Relaxed surfaces of Ti2TcAl (Cmcm)

Miller indices refer to the conventional cell with roughly a = 6.2 Å, b = 9.0 Å, c = 4.4 Å. A slab's termination, or an adsorbate's site, needn't be the most stable one. Unless it was free, the lattice is the bulk crystal's, which may come from another functional.

A (110) slab (6 Al, 6 Tc and 12 Ti atoms), relaxed in r2SCAN:
24
Lattice="4.411 0 0 0 5.4571 0 0 0 28.5802" pbc="T T F"
Al 3.308 2.758 7.364
Ti 3.308 0.038 7.49
Ti 1.103 1.661 8.509
Tc 1.103 4.506 8.571
Ti 3.308 3.76 9.837
Tc 3.308 0.971 9.862
Al 1.103 2.641 11.02
Ti 1.103 5.441 11.035
Ti 3.308 1.935 12.466
Al 3.308 4.721 12.462
Tc 1.103 0.954 13.615
Ti 1.103 3.641 13.638
Ti 3.308 0.237 14.942
Tc 3.308 2.923 14.966
Ti 1.103 1.942 16.114
Al 1.103 4.614 16.118
Ti 3.308 3.894 17.545
Al 3.308 1.236 17.56
Ti 1.103 0.117 18.744
Tc 1.103 2.906 18.718
Tc 3.308 4.829 20.009
Ti 3.308 2.216 20.071
Ti 1.103 3.839 21.09
Al 1.103 1.12 21.216

A (010) slab (6 Al, 6 Tc and 12 Ti atoms), relaxed in r2SCAN:
24
Lattice="4.411 0 0 0 6.1967 0 0 0 26.1905" pbc="T T F"
Al 1.103 0 7.354
Ti 3.308 1.718 7.526
Ti 3.308 4.479 7.526
Tc 1.103 3.098 7.584
Ti 1.103 1.607 9.656
Ti 1.103 4.59 9.656
Al 3.308 0 9.772
Tc 3.308 3.098 9.809
Tc 1.103 0 11.911
Al 1.103 3.098 11.884
Ti 3.308 1.485 12.04
Ti 3.308 4.712 12.04
Ti 1.103 1.485 14.151
Ti 1.103 4.712 14.151
Tc 3.308 0 14.28
Al 3.308 3.098 14.306
Al 1.103 0 16.418
Tc 1.103 3.098 16.381
Ti 3.308 1.607 16.534
Ti 3.308 4.59 16.534
Tc 3.308 3.098 18.606
Ti 1.103 1.718 18.664
Ti 1.103 4.479 18.664
Al 3.308 0 18.837

A (001) slab (6 Al, 6 Tc and 12 Ti atoms), relaxed in r2SCAN:
24
Lattice="5.4571 0 0 -1.9388 5.101 0 0 0 25.7275" pbc="T T F"
Al 2.724 1.885 7.172
Ti -0.044 1.799 7.408
Ti 1.821 4.503 7.408
Tc -1.031 4.475 7.501
Ti 1.705 0.654 9.512
Ti 3.512 3.275 9.512
Tc 4.458 0.689 9.564
Al 0.729 3.261 9.579
Al 2.784 1.844 11.72
Ti -0.004 1.84 11.788
Tc -0.961 4.427 11.767
Ti 1.797 4.451 11.788
Ti 1.721 0.65 13.939
Ti 3.522 3.261 13.939
Tc 4.479 0.674 13.96
Al 0.734 3.257 14.007
Al 2.789 1.84 16.149
Ti 0.006 1.826 16.216
Tc -0.94 4.412 16.163
Ti 1.813 4.447 16.216
Tc 4.549 0.626 18.226
Ti 1.698 0.598 18.319
Ti 3.563 3.302 18.319
Al 0.795 3.216 18.556

A (221) slab (10 Al, 10 Tc and 20 Ti atoms), relaxed in r2SCAN:
40
Lattice="5.4571 0 0 1.9388 10.1906 0 0 0 23.678" pbc="T T F"
Al 6.697 8.986 7.255
Ti 3.604 1.302 7.399
Ti 5.848 3.727 7.359
Al 4.66 6.225 7.397
Ti 3.903 8.957 7.435
Ti 1.95 6.267 7.52
Tc 3 3.842 7.627
Tc 0.915 1.2 7.663
Al 4.739 2.586 9.543
Ti 1.95 2.576 9.606
Ti 5.679 7.645 9.591
Tc 2.916 7.669 9.554
Ti 3.659 5.077 9.653
Tc 6.42 5.072 9.655
Ti 1.95 10.167 9.676
Al 4.634 10.172 9.718
Tc 0.993 1.29 11.843
Ti 3.757 1.299 11.844
Ti 1.939 6.428 11.759
Al 4.733 6.396 11.754
Ti 3.639 8.892 11.834
Tc 6.403 8.901 11.835
Al 2.663 3.794 11.924
Ti 5.457 3.763 11.919
Al 2.762 0.018 13.96
Ti 5.446 0.024 14.002
Tc 0.975 5.118 14.023
Ti 3.737 5.114 14.025
Ti 1.717 2.546 14.087
Tc 4.48 2.522 14.124
Al 2.657 7.604 14.135
Ti 5.445 7.614 14.072
Tc 6.481 8.991 16.015
Tc 4.396 6.349 16.051
Ti 3.493 1.233 16.243
Ti 5.445 3.924 16.158
Al 2.736 3.966 16.281
Ti 1.548 6.464 16.319
Ti 3.792 8.889 16.279
Al 0.698 1.205 16.423

A (100) slab (8 Al, 8 Tc and 16 Ti atoms), relaxed in r2SCAN:
32
Lattice="4.411 0 0 0 8.9844 0 0 0 27.0036" pbc="T T F"
Ti 1.103 0.926 7.468
Ti 3.308 8.058 7.468
Tc 3.308 1.114 8.837
Tc 1.103 7.87 8.837
Al 1.103 3.336 8.878
Al 3.308 5.649 8.878
Ti 1.103 1.062 10.362
Ti 3.308 3.461 10.436
Ti 1.103 5.524 10.436
Ti 3.308 7.923 10.362
Al 3.308 1.25 11.97
Tc 1.103 3.296 11.952
Tc 3.308 5.689 11.952
Al 1.103 7.734 11.97
Ti 3.308 3.456 13.448
Ti 1.103 5.528 13.448
Ti 1.103 1.036 13.555
Ti 3.308 7.948 13.555
Al 1.103 3.242 15.033
Al 3.308 5.742 15.033
Tc 3.308 1.197 15.051
Tc 1.103 7.788 15.051
Ti 1.103 1.032 16.567
Ti 3.308 3.431 16.641
Ti 1.103 5.554 16.641
Ti 3.308 7.953 16.567
Al 3.308 1.157 18.126
Al 1.103 7.828 18.126
Tc 1.103 3.378 18.167
Tc 3.308 5.607 18.167
Ti 3.308 3.566 19.536
Ti 1.103 5.418 19.536

A (310) slab (12 Al, 12 Tc and 24 Ti atoms), relaxed in r2SCAN:
48
Lattice="4.411 0 0 0 13.8282 0 0 0 28.1631" pbc="T T F"
Ti 3.308 13.253 7.513
Ti 1.103 1.227 7.927
Al 3.308 10.688 8.369
Tc 1.103 12.76 8.82
Tc 3.308 1.111 9.299
Ti 3.308 8.17 9.437
Al 1.103 3.256 9.833
Ti 1.103 10.054 9.822
Al 3.308 5.486 10.298
Ti 3.308 12.516 10.327
Ti 1.103 0.712 10.783
Tc 1.103 7.668 10.795
Tc 3.308 9.918 11.319
Ti 3.308 3.036 11.388
Ti 1.103 5.053 11.815
Al 1.103 11.887 11.793
Ti 3.308 7.391 12.237
Al 3.308 0.542 12.391
Tc 1.103 2.529 12.817
Ti 1.103 9.424 12.778
Tc 3.308 4.862 13.34
Ti 3.308 11.763 13.406
Al 1.103 6.851 13.808
Ti 1.103 13.768 13.847
Ti 3.308 2.355 14.317
Al 3.308 9.272 14.355
Ti 1.103 4.361 14.757
Tc 1.103 11.261 14.823
Tc 3.308 13.594 15.346
Ti 3.308 6.7 15.385
Al 1.103 1.753 15.772
Ti 1.103 8.733 15.926
Ti 3.308 11.071 16.348
Al 3.308 4.236 16.37
Tc 1.103 6.206 16.844
Ti 1.103 13.088 16.775
Ti 3.308 1.583 17.38
Tc 3.308 8.455 17.368
Ti 1.103 3.608 17.836
Al 1.103 10.637 17.865
Ti 3.308 6.069 18.341
Al 3.308 12.867 18.33
Ti 1.103 7.953 18.726
Tc 1.103 1.184 18.864
Tc 3.308 3.364 19.343
Al 1.103 5.435 19.794
Ti 3.308 1.069 20.236
Ti 1.103 2.87 20.65

A (110) slab (4 Al, 4 Tc and 8 Ti atoms), relaxed in r2SCAN:
16
Lattice="4.411 0 0 0 5.4571 0 0 0 23.4792" pbc="T T F"
Al 3.308 2.76 7.362
Ti 3.308 0.041 7.492
Ti 1.103 1.663 8.507
Tc 1.103 4.508 8.573
Ti 3.308 3.767 9.836
Tc 3.308 0.977 9.865
Al 1.103 2.649 11.01
Ti 1.103 5.442 11.031
Ti 3.308 1.954 12.448
Al 3.308 4.747 12.47
Tc 1.103 0.962 13.615
Ti 1.103 3.629 13.643
Tc 3.308 2.888 14.906
Ti 3.308 0.276 14.972
Ti 1.103 1.898 15.988
Al 1.103 4.636 16.117

A (110) slab with Cl added as an adsorbate (8 Al, 1 Cl, 8 Tc and 16 Ti atoms), relaxed in r2SCAN with the first 16 atoms held:
33
Lattice="4.411 5.4571 0 -4.411 5.4571 0 0 0 23.4792" pbc="T T F"
Al -1.103 2.76 6.112
Al -1.103 8.217 6.112
Ti -1.103 5.498 6.242
Ti 3.308 5.498 6.242
Ti 1.103 1.663 7.257
Tc -3.308 4.508 7.323
Tc 1.103 4.508 7.323
Ti 1.103 7.12 7.257
Ti -1.103 3.767 8.586
Tc -1.103 6.434 8.615
Tc 3.308 6.434 8.615
Ti -1.103 9.224 8.586
Al 1.103 2.649 9.76
Ti -3.308 5.442 9.781
Ti 1.103 5.442 9.781
Al 1.103 8.106 9.76
Ti -1.103 1.956 11.217
Al -1.103 4.728 11.225
Al 3.308 4.757 11.232
Ti -1.103 7.397 11.175
Ti 1.118 3.626 12.37
Tc -3.319 6.419 12.37
Tc 1.114 6.419 12.37
Ti 1.087 9.083 12.37
Tc -1.103 2.964 13.627
Tc -1.103 8.367 13.647
Ti -1.103 5.728 13.712
Ti 3.308 5.686 13.762
Ti 1.188 1.859 14.762
Al -3.231 4.597 14.816
Al 1.026 4.597 14.816
Ti 1.018 7.316 14.762
Cl -1.103 1.701 15.867

A (110) slab with Cl added as an adsorbate (8 Al, 1 Cl, 8 Tc and 16 Ti atoms), relaxed in r2SCAN with the first 16 atoms held:
33
Lattice="4.411 5.4571 0 -4.411 5.4571 0 0 0 23.4792" pbc="T T F"
Al -1.103 2.76 6.112
Al -1.103 8.217 6.112
Ti -1.103 5.498 6.242
Ti 3.308 5.498 6.242
Ti 1.103 1.663 7.257
Tc -3.308 4.508 7.323
Tc 1.103 4.508 7.323
Ti 1.103 7.12 7.257
Ti -1.103 3.767 8.586
Tc -1.103 6.434 8.615
Tc 3.308 6.434 8.615
Ti -1.103 9.224 8.586
Al 1.103 2.649 9.76
Ti -3.308 5.442 9.781
Ti 1.103 5.442 9.781
Al 1.103 8.106 9.76
Ti -1.084 1.951 11.209
Al -1.091 4.742 11.213
Al 3.297 4.742 11.213
Ti -1.121 7.408 11.209
Tc 1.103 6.422 12.334
Tc -3.308 6.397 12.359
Ti 1.103 9.089 12.364
Ti 1.103 3.63 12.469
Tc -1.111 2.877 13.647
Tc -1.095 8.334 13.647
Ti -1.085 5.71 13.716
Ti 3.29 5.71 13.716
Ti 1.103 7.325 14.7
Al -3.308 4.606 14.818
Ti 1.103 1.884 14.879
Al 1.103 4.593 15.014
Cl 1.103 3.13 16.896

A (110) slab with OH added as an adsorbate (8 Al, 1 H, 1 O, 8 Tc and 16 Ti atoms), relaxed in r2SCAN with the first 16 atoms held:
34
Lattice="4.411 5.4571 0 -4.411 5.4571 0 0 0 23.4792" pbc="T T F"
Al -1.103 2.76 6.112
Al -1.103 8.217 6.112
Ti -1.103 5.498 6.242
Ti 3.308 5.498 6.242
Ti 1.103 1.663 7.257
Tc -3.308 4.508 7.323
Tc 1.103 4.508 7.323
Ti 1.103 7.12 7.257
Ti -1.103 3.767 8.586
Tc -1.103 6.434 8.615
Tc 3.308 6.434 8.615
Ti -1.103 9.224 8.586
Al 1.103 2.649 9.76
Ti -3.308 5.442 9.781
Ti 1.103 5.442 9.781
Al 1.103 8.106 9.76
Ti -1.083 1.946 11.207
Al -1.091 4.736 11.215
Al 3.296 4.736 11.213
Ti -1.122 7.403 11.208
Tc 1.103 6.421 12.333
Tc -3.309 6.396 12.358
Ti 1.101 9.09 12.367
Ti 1.104 3.634 12.476
Tc -1.108 2.872 13.645
Tc -1.087 8.332 13.636
Ti -1.087 5.706 13.72
Ti 3.278 5.699 13.718
Ti 1.106 7.321 14.693
Al -3.318 4.607 14.825
Ti 1.093 1.918 14.874
Al 1.072 4.573 15.059
O 1.172 3.242 16.385
H 1.999 3.257 16.883

A (110) slab with OH added as an adsorbate (8 Al, 1 H, 1 O, 8 Tc and 16 Ti atoms), relaxed in r2SCAN with the first 16 atoms held:
34
Lattice="4.411 5.4571 0 -4.411 5.4571 0 0 0 23.4792" pbc="T T F"
Al -1.103 2.76 6.112
Al -1.103 8.217 6.112
Ti -1.103 5.498 6.242
Ti 3.308 5.498 6.242
Ti 1.103 1.663 7.257
Tc -3.308 4.508 7.323
Tc 1.103 4.508 7.323
Ti 1.103 7.12 7.257
Ti -1.103 3.767 8.586
Tc -1.103 6.434 8.615
Tc 3.308 6.434 8.615
Ti -1.103 9.224 8.586
Al 1.103 2.649 9.76
Ti -3.308 5.442 9.781
Ti 1.103 5.442 9.781
Al 1.103 8.106 9.76
Ti -1.103 1.939 11.183
Al 3.309 4.721 11.234
Al -1.103 4.754 11.226
Ti -1.103 7.411 11.199
Ti 1.083 3.629 12.367
Tc -3.286 6.412 12.375
Tc 1.081 6.412 12.375
Ti 1.123 9.086 12.368
Tc -1.102 8.446 13.587
Tc -1.102 2.883 13.66
Ti 3.31 5.737 13.709
Ti -1.102 5.624 13.774
Ti 1.118 1.843 14.725
Ti 1.089 7.3 14.726
Al -3.377 4.575 14.841
Al 1.175 4.575 14.841
O -1.101 7.091 15.324
H -1.102 7.188 16.286
